Relaxed structures from a DFT study of the aqueous cleavage of the Hf-O bond of Hf(OH)3-OAl(OH)2(H2O) (a cluster model of doped or mixed HfO2) by acid hydrolysis with H3O⁺; 3 further explicit waters, hydrolysis

They can include metastable forms and fragments. Learned potentials proposed many of the starting structures.

The reactants' complex (1 Al, 16 H, 1 Hf and 11 O atoms, charge +1, singlet), relaxed in B3LYP-D4 in a continuum of water:
29
pbc="F F F"
O -0.534 1.448 1.834
Al -0.203 1.918 0.163
O 1.323 2.775 0.03
O -1.604 2.604 -0.645
O 0.102 0.382 -0.733
Hf 0.161 -1.765 -0.311
O -2.023 -1.607 -0.283
O 0.287 -2.215 -2.198
O -0.058 -1.069 1.825
O 2.298 -1.396 -0.01
O 0.252 -3.595 0.463
O -3.302 0.536 -0.952
O 3.309 0.973 0.171
H -1.423 1.625 2.174
H 1.461 3.582 0.544
H -1.985 3.434 -0.327
H -2.514 -0.753 -0.555
H -2.526 -2.023 0.435
H 0.349 -2.355 -3.147
H 0.651 -1.302 2.445
H 2.805 -1.974 0.581
H -3.582 0.501 -1.879
H 2.693 -0.455 0.05
H 0.263 0.516 -1.681
H 0.236 -3.895 1.382
H -0.251 -0.074 1.943
H -2.725 1.348 -0.876
H 2.609 1.684 0.108
H 3.93 1.153 -0.551

The products' complex (1 Al, 16 H, 1 Hf and 11 O atoms, charge +1, singlet), relaxed in B3LYP-D4 in a continuum of water:
29
pbc="F F F"
O -1.943 -1.167 -1.394
Al -1.616 0.242 -2.424
O -2.711 0.465 -3.766
O 0.026 -0.001 -3.062
O -1.512 1.611 -1.3
Hf 1.626 -0.312 0.755
O 0.876 -0.697 2.816
O 2.804 -1.911 0.906
O -0.125 1.031 0.763
O 0.108 -1.752 0
O 2.964 1.017 1.23
O -1.199 0.898 3.303
O 1.835 0.18 -1.341
H -2.77 -1.197 -0.894
H -3.654 0.57 -3.58
H 0.179 -0.703 -3.71
H 0.126 -0.148 3.176
H 1.51 -0.856 3.533
H 2.561 -2.845 0.845
H -0.679 1.29 -0.061
H 0.395 -2.639 -0.267
H -2.06 0.493 3.501
H -0.743 -1.526 -0.533
H -1.327 2.491 -1.655
H 3.629 1.7 1.353
H -0.683 1.12 1.567
H -1.12 1.652 3.909
H 1.093 0.076 -2.077
H 2.409 0.92 -1.593
